Relaxed crystal structures

CaPdSi (P21/c), relaxed in r2SCAN+rVV10:
{"group": "P2_1/c", "cell": {"a": 5.853, "b": 5.713, "c": 7.746, "beta": 116.38}, "sites": [["Ca", "4e", 0.2048, 0.1276, 0.3849], ["Pd", "4e", 0.3867, 0.6116, 0.3111], ["Si", "4e", 0.2158, 0.619, 0.5449]]}

CaRh2Si2 (I4/mmm), relaxed in r2SCAN+rVV10:
{"group": "I4/mmm", "cell": {"a": 4.063, "c": 9.968}, "sites": [["Ca", "2a", 0, 0, 0], ["Rh", "4d", 0, 0.5, 0.25], ["Si", "4e", 0, 0, 0.3733]]}

CaOs2Si2 (I4/mmm), relaxed in r2SCAN+rVV10:
{"group": "I4/mmm", "cell": {"a": 4.162, "c": 9.71}, "sites": [["Ca", "2a", 0, 0, 0], ["Os", "4d", 0, 0.5, 0.25], ["Si", "4e", 0, 0, 0.3687]]}

CaRe2Si2 (I4/mmm), relaxed in r2SCAN+rVV10:
{"group": "I4/mmm", "cell": {"a": 4.031, "c": 10.544}, "sites": [["Ca", "2a", 0, 0, 0], ["Re", "4d", 0, 0.5, 0.25], ["Si", "4e", 0, 0, 0.3816]]}

CaPtSi (P213), relaxed in r2SCAN+rVV10:
{"group": "P2_13", "cell": {"a": 6.324}, "sites": [["Ca", "4a", 0.126, 0.126, 0.126], ["Pt", "4a", 0.4212, 0.4212, 0.4212], ["Si", "4a", 0.8323, 0.8323, 0.8323]]}
